Relaxed surfaces of Hg3SeS2 (Cc)

Miller indices refer to the conventional cell with roughly a = 7.5 Å, b = 12.9 Å, c = 7.5 Å, beta = 109.7°. A slab's termination, or an adsorbate's site, needn't be the most stable one. Unless it was free, the lattice is the bulk crystal's, which may come from another functional.

A (13-3) slab (30 Hg, 20 S and 10 Se atoms), relaxed in r2SCAN+rVV10 with the first 12 atoms held:
60
Lattice="12.6797 0 0 4.223 11.9553 0 0 0 22.7412" pbc="T T F"
S 11.074 3.662 11.342
Hg 4.758 5.224 11.329
S 11.047 9.673 11.349
Se 15.272 9.666 11.342
Hg 8.936 11.11 11.294
Hg 4.74 11.224 11.345
Se 2.581 3.706 11.355
S 6.817 3.703 11.354
Hg 8.966 5.084 11.354
Hg 13.09 5.238 11.369
S 6.8 9.703 11.386
Hg 13.098 11.194 11.447
Se 2.601 3.711 6.835
Se 6.805 9.651 6.877
S 6.747 3.657 6.997
S 11.114 3.67 6.997
S 11.046 9.648 7.001
S 15.282 9.635 6.976
Hg 8.928 4.65 7.551
Hg 13.171 10.742 7.641
Hg 4.726 4.939 7.694
Hg 13.156 4.921 7.702
Hg 8.973 10.844 7.656
Hg 4.646 10.856 7.681
Hg 2.62 2.307 9.047
Hg 15.276 8.194 9.047
Hg 6.724 2.322 9.144
Hg 11.128 2.28 9.106
Hg 11.027 8.279 9.126
Se 8.906 6.7 9.234
Hg 6.816 8.377 9.174
S 0.526 0.798 9.282
S 4.683 0.771 9.292
Se 8.921 0.806 9.284
S 4.731 6.809 9.308
S 13.141 6.799 9.313
S 0.493 0.826 13.394
S 8.929 0.86 13.429
S 4.689 6.762 13.402
Se 8.931 6.755 13.44
S 13.17 6.799 13.404
Se 4.703 0.691 13.481
Hg 6.788 2.322 13.562
Hg 11.069 2.318 13.556
Hg 6.74 8.276 13.589
Hg 11.097 8.314 13.571
Hg 15.292 8.269 13.648
Hg 2.6 2.285 13.7
Hg 4.716 4.856 15.01
Hg 13.17 4.913 15.012
Hg 4.696 10.904 14.999
Hg 13.157 10.925 15.023
Hg 8.909 4.771 15.128
Hg 8.931 10.601 15.18
S 6.768 3.665 15.711
S 2.593 3.769 15.723
S 6.735 9.643 15.714
S 11.127 9.644 15.719
Se 11.099 3.603 15.85
Se 15.267 9.667 15.867

A (101) slab (30 Hg, 20 S and 10 Se atoms), relaxed in r2SCAN+rVV10 with the first 12 atoms held:
60
Lattice="11.9474 0 0 0 12.6865 0 0 0 22.7091" pbc="T T F"
Hg 6.038 3.097 11.344
Hg 0.065 3.247 11.344
Hg 5.977 7.494 11.295
S 10.47 9.47 11.349
S 4.496 9.56 11.349
Hg 0.003 11.536 11.295
S 4.508 1.052 11.356
Se 10.488 1.07 11.354
Se 4.514 5.274 11.354
S 10.482 5.291 11.356
Hg 0.007 7.385 11.414
Hg 5.981 11.645 11.414
Se 4.416 1.104 6.874
Se 10.389 5.239 6.874
S 10.548 1.065 6.954
S 4.574 5.278 6.954
S 4.491 9.469 6.992
S 10.465 9.56 6.992
Hg 11.571 7.422 7.599
Hg 5.597 11.608 7.599
Hg 5.727 3.186 7.687
Hg 11.701 3.157 7.687
Hg 5.664 7.393 7.667
Hg 11.637 11.636 7.667
Hg 9.109 1.127 9.007
Hg 3.136 5.217 9.007
Hg 9.1 9.451 9.115
Hg 3.127 9.579 9.115
Hg 3.114 1.04 9.163
Hg 9.088 5.303 9.163
S 1.631 3.16 9.305
S 7.604 3.183 9.305
Se 1.604 7.39 9.282
S 7.58 7.393 9.274
S 1.606 11.636 9.274
Se 7.578 11.64 9.282
S 7.601 3.14 13.394
S 1.628 3.203 13.394
S 1.585 7.398 13.448
Se 7.597 7.39 13.41
Se 1.623 11.64 13.41
S 7.559 11.632 13.448
Hg 3.166 1.139 13.589
Hg 9.139 5.204 13.589
Hg 3.132 9.451 13.579
Hg 9.105 9.579 13.579
Hg 9.046 1.029 13.66
Hg 3.072 5.315 13.66
Hg 11.702 3.078 15.009
Hg 5.728 3.265 15.009
Hg 5.612 7.385 15.081
Hg 11.618 7.437 15.069
Hg 5.644 11.592 15.069
Hg 11.586 11.645 15.081
S 10.46 1.065 15.75
S 4.486 5.279 15.75
S 4.483 9.498 15.713
S 10.457 9.532 15.713
Se 4.511 1.106 15.835
Se 10.484 5.237 15.835

A (22-1) slab (24 Hg, 16 S and 8 Se atoms), relaxed in r2SCAN+rVV10 with the first 18 atoms held:
48
Lattice="7.3232 0 0 1.2222 13.9543 0 0 0 26.2381" pbc="T T F"
Se 0.872 3.089 10.811
Hg 0.797 0.472 11.245
Se 4.556 13.633 11.321
Hg 4.622 11.004 11.675
S 7.031 10.209 11.839
Hg 7.035 7.669 12.176
S 2.111 6.816 12.374
Hg 2.145 4.3 12.798
S 4.542 3.408 12.902
Hg 4.557 0.894 13.336
S 8.173 13.945 13.45
Hg 8.125 11.41 13.817
Se 3.312 10.547 13.944
Hg 3.237 7.93 14.378
Se 5.774 7.137 14.454
Hg 5.839 4.508 14.808
S 0.925 3.713 14.973
Hg 0.93 1.173 15.309
S 4.594 12.971 7.057
Se 7.183 9.541 7.372
Se 2.248 6.318 7.887
Hg 4.988 10.619 8.046
Hg 2.502 13.178 8.044
S 4.674 2.92 8.446
Hg 7.251 7.179 8.617
Hg 4.275 0.563 8.995
Hg 2.465 3.992 8.976
S 7.929 13.247 9.396
Hg 8.11 10.568 9.602
S 3.313 9.91 9.748
Hg 3.257 7.322 10.137
S 5.693 6.443 10.342
Hg 5.586 3.775 10.633
S 3.398 0.349 15.531
S 6.891 10.827 15.934
Hg 4.497 11.839 16.115
S 2.033 7.147 16.494
Hg 7.13 8.329 16.491
Hg 5.108 1.67 17.007
Se 4.533 4.166 17.123
Hg 1.235 12.044 17.325
Hg 2.018 4.257 17.431
Hg 3.548 8.598 17.73
Se 7.29 0.623 17.759
S 3.354 11.058 18.187
S 5.834 8.205 18.713
Hg 6.577 5.968 18.827
S 0.359 3.949 19.119

A (021) slab (36 Hg, 24 S and 12 Se atoms), relaxed in r2SCAN+rVV10 with the first 28 atoms held:
72
Lattice="9.4494 0 0 -1.8943 14.5155 0 0 0 28.1459" pbc="T T F"
Hg 7.316 2.254 11.407
Hg 6.369 9.512 11.407
S 0.647 6.286 11.739
S -0.3 13.543 11.739
Hg 1.685 4.003 12.251
Hg 0.738 11.261 12.251
Se 5.403 0.766 12.503
Se 4.456 8.024 12.503
Hg 5.452 5.636 13.089
Hg 4.505 12.893 13.089
Se -0.251 2.49 13.262
Se -1.198 9.748 13.262
Hg 0.707 0.097 13.89
Hg -0.24 7.355 13.89
S 3.54 4.201 14.007
S 2.593 11.459 14.007
Hg 4.417 1.898 14.695
Hg 3.469 9.156 14.695
S 7.3 5.927 14.823
S 6.353 13.184 14.823
Hg 8.13 3.589 15.435
Hg 7.183 10.847 15.435
S 2.569 0.39 15.609
S 1.622 7.648 15.609
Hg 2.584 5.327 16.076
Hg 1.637 12.585 16.076
S 6.312 2.101 16.407
S 5.365 9.359 16.407
S 6.237 3.719 7.262
Se -1.485 12.042 7.462
Se 8.22 4.705 7.587
Hg 6.125 1.394 8.209
Se 3.232 6.731 8.271
Se 2.387 14.129 8.299
Hg 5.443 7.723 8.627
Hg 0.26 10.896 8.705
Hg 0.316 3.09 8.904
Hg 4.43 4.497 9.162
S 7.55 8.454 9.338
S 8.326 1.035 9.407
Hg 3.743 12.482 9.603
Hg 7.667 13.231 9.687
S 2.534 2.948 10.005
Hg 8.141 6.05 10.113
S 2.009 10.279 10.184
Hg 2.493 7.7 10.684
Hg 3.378 0.584 10.751
S 6.266 4.544 10.973
S 5.614 11.924 10.988
Hg 5.196 14.253 16.708
Hg 6.281 6.779 16.901
Se 0.493 4.07 17.336
Se -0.412 11.27 17.334
Hg 1.89 1.949 17.454
Hg 0.454 8.83 17.501
Se 3.617 12.563 18.01
Se 4.247 5.847 18.161
Hg 5.165 3.44 18.36
Hg 3.991 9.545 18.372
S 7.49 14.358 18.392
S 8.378 6.968 18.619
Hg 2.465 14.48 18.999
Hg 7.004 12.177 19.292
Hg 8.142 1.499 19.483
S 3.356 1.966 19.597
Hg 7.236 8.689 19.68
S 2.048 9.34 19.735
Hg 2.04 7.071 20.342
S 7.007 3.325 20.395
Hg -0.312 4.474 20.368
S 5.968 10.444 20.537
S 1.845 4.928 21.192
